Relaxed surfaces of LuUO4 (I41/amd)

Miller indices refer to the conventional cell with roughly a = 5.3 Å, c = 10.5 Å. A slab's termination, or an adsorbate's site, needn't be the most stable one. Unless it was free, the lattice is the bulk crystal's, which may come from another functional.

A (112) slab (8 Lu, 32 O and 8 U atoms, net moment 8 μB), relaxed in r2SCAN:
48
Lattice="6.4834 0 0 0.0097 7.4715 0 0 0 26.1525" pbc="T T F"
O 5.934 1.03 7.628
O 2.715 2.674 7.623
O 6.05 4.467 7.723
O 2.828 6.713 7.732
U 3.812 0.929 8.449
U 0.569 2.786 8.437
Lu 3.852 4.65 8.555
Lu 0.621 6.523 8.552
O 1.704 4.626 9.215
O 1.588 1.033 9.268
O 4.839 2.683 9.282
O 4.951 6.549 9.257
O 0.625 6.477 10.732
O 3.796 0.833 10.821
O 0.572 2.904 10.785
O 3.796 4.673 10.759
Lu 1.644 0.936 11.548
U 1.656 4.654 11.541
U 4.884 6.538 11.546
Lu 4.894 2.774 11.56
O 6.01 0.888 12.33
O 2.725 2.859 12.311
O 5.987 4.722 12.299
O 2.663 6.424 12.308
O 1.703 1.025 13.844
O 1.641 4.59 13.841
O 4.84 6.561 13.823
O 4.863 2.727 13.854
U 5.966 0.911 14.607
U 2.71 2.795 14.612
Lu 5.956 4.675 14.592
Lu 2.723 6.513 14.604
O 0.57 6.616 15.331
O 3.742 0.972 15.421
O 0.57 2.776 15.394
O 3.794 4.545 15.368
O 5.899 0.9 16.895
O 2.662 2.823 16.937
O 6.01 4.766 16.871
O 2.778 6.417 16.884
Lu 3.745 0.926 17.601
Lu 0.514 2.8 17.598
U 3.797 4.663 17.716
U 0.555 6.52 17.704
O 1.538 0.736 18.421
O 4.8 2.982 18.429
O 1.651 4.775 18.529
O 4.916 6.419 18.525

A (111) slab (12 Lu, 48 O and 12 U atoms, net moment 12 μB), relaxed in r2SCAN:
72
Lattice="7.4715 0 0 3.7274 11.237 0 0 0 26.043" pbc="T T F"
O 8.214 5.424 7.841
O 4.539 5.687 7.751
U 6.525 4.281 8.347
Lu 2.727 4.29 8.369
O 8.254 2.902 8.488
O 4.823 3.156 8.484
O 6.504 8.55 8.548
O 2.832 8.372 8.551
U 4.567 7.3 9.081
Lu 8.33 7.266 9.199
O 1.131 0.127 9.337
O 4.617 0.171 9.268
O 6.35 6.095 9.628
O 2.692 5.937 9.697
Lu 10.25 10.247 9.884
U 6.618 10.283 9.85
O 2.736 3.304 10.248
O 6.621 3.585 10.37
O 4.661 8.918 10.417
O 8.408 9.088 10.428
U 0.959 2.091 10.565
Lu 4.688 2.067 10.553
O 6.654 0.995 10.924
O 2.887 0.814 11.142
O 8.265 6.687 11.372
O 4.505 6.493 11.512
Lu 6.47 5.342 11.816
U 2.752 5.354 11.848
O 4.539 3.899 12.104
O 8.503 4.189 12.136
O 10.254 9.806 12.089
O 6.536 9.556 12.16
O 0.965 1.587 12.733
Lu 4.61 8.434 12.692
U 8.3 8.429 12.681
O 4.862 1.381 12.872
O 2.585 7.342 13.171
O 6.481 7.136 13.31
Lu 2.836 0.289 13.351
U 6.618 0.295 13.362
O 6.415 4.534 13.908
O 2.907 4.824 13.939
O 4.638 10.404 13.883
O 8.391 10.155 13.954
U 4.694 3.369 14.195
Lu 8.448 3.381 14.227
O 2.941 2.231 14.531
O 6.653 2.036 14.671
O 4.56 7.909 14.901
O 8.264 7.729 15.119
U 6.487 6.633 15.478
Lu 2.759 6.657 15.49
O 10.237 10.872 15.615
O 6.513 11.042 15.626
O 8.297 5.138 15.673
O 4.71 5.42 15.795
U 4.556 9.677 16.193
Lu 8.395 9.714 16.159
O 4.754 2.786 16.346
O 1.096 2.628 16.415
O 6.315 8.597 16.706
Lu 6.588 1.458 16.844
O 10.301 8.552 16.775
U 2.879 1.423 16.962
O 0.942 0.174 17.495
O 4.614 0.351 17.492
O 2.623 5.567 17.559
O 6.664 5.821 17.555
Lu 4.719 4.433 17.674
U 8.392 4.443 17.696
O 6.703 3.299 18.202
O 2.907 3.037 18.292

A (213) slab (12 Lu, 48 O and 12 U atoms, net moment 12 μB), relaxed in r2SCAN with the first 28 atoms held:
72
Lattice="6.4834 0 0 2.1671 11.6211 0 0 0 28.2048" pbc="T T F"
Lu 3.788 11.313 11.885
O 4.899 9.286 12.11
O 3.783 3.517 12.169
Lu 4.893 1.489 12.394
O 7.029 5.27 12.643
O 8.113 11.081 12.643
U 1.651 3.292 12.883
O 3.82 7.08 13.091
O 2.704 1.311 13.151
U 4.873 5.099 13.359
O 5.978 3.121 13.599
O 7.062 8.931 13.599
Lu 1.631 6.901 13.848
O 2.741 4.873 14.073
O 3.792 10.726 14.132
Lu 4.902 8.698 14.357
O 4.872 0.858 14.606
O 5.955 6.669 14.606
U 8.144 10.501 14.846
O 1.662 2.667 15.054
O 2.714 8.52 15.114
U 2.716 0.686 15.322
O 4.904 4.519 15.562
O 5.988 10.33 15.562
Lu 5.957 2.489 15.811
O 0.584 0.461 16.036
O 1.635 6.314 16.095
Lu 2.745 4.286 16.32
O 4.875 11.186 7.725
O 6.097 1.132 8.062
Lu 2.829 10.878 8.513
O 2.744 2.605 8.621
U 3.841 0.679 8.91
O 6.064 4.304 9.134
O 7.264 10.512 9.237
U 0.592 2.519 9.41
O 2.86 6.268 9.703
O 1.572 0.585 9.821
Lu 3.839 4.157 9.994
O 4.886 2.086 10.179
O 5.951 7.961 10.164
O 3.018 9.597 10.272
Lu 7.103 5.947 10.511
O 1.697 3.978 10.677
U 3.852 7.695 10.895
O 5.916 11.462 11.14
O 4.944 5.693 11.196
U 6.999 9.557 11.29
O 1.675 7.66 11.618
O 0.565 1.856 11.705
O 3.802 2.122 16.499
O 4.859 7.94 16.587
U 6.018 6.043 16.915
O 8.073 9.906 17.009
O 7.101 4.138 17.065
U 2.681 7.905 17.309
O 2.669 0.001 17.528
Lu 5.914 9.653 17.694
O 3.515 6.003 17.933
O 5.963 1.892 18.026
O 7.066 7.639 18.041
Lu 2.694 11.442 18.211
O 2.794 3.394 18.384
O 3.673 9.332 18.502
U 3.775 1.46 18.795
O 5.753 5.088 18.968
O 6.953 11.296 19.071
U 7.008 3.3 19.295
O 1.622 1.373 19.584
Lu 3.705 4.721 19.692
O 4.753 2.847 20.143
O 1.658 4.414 20.48
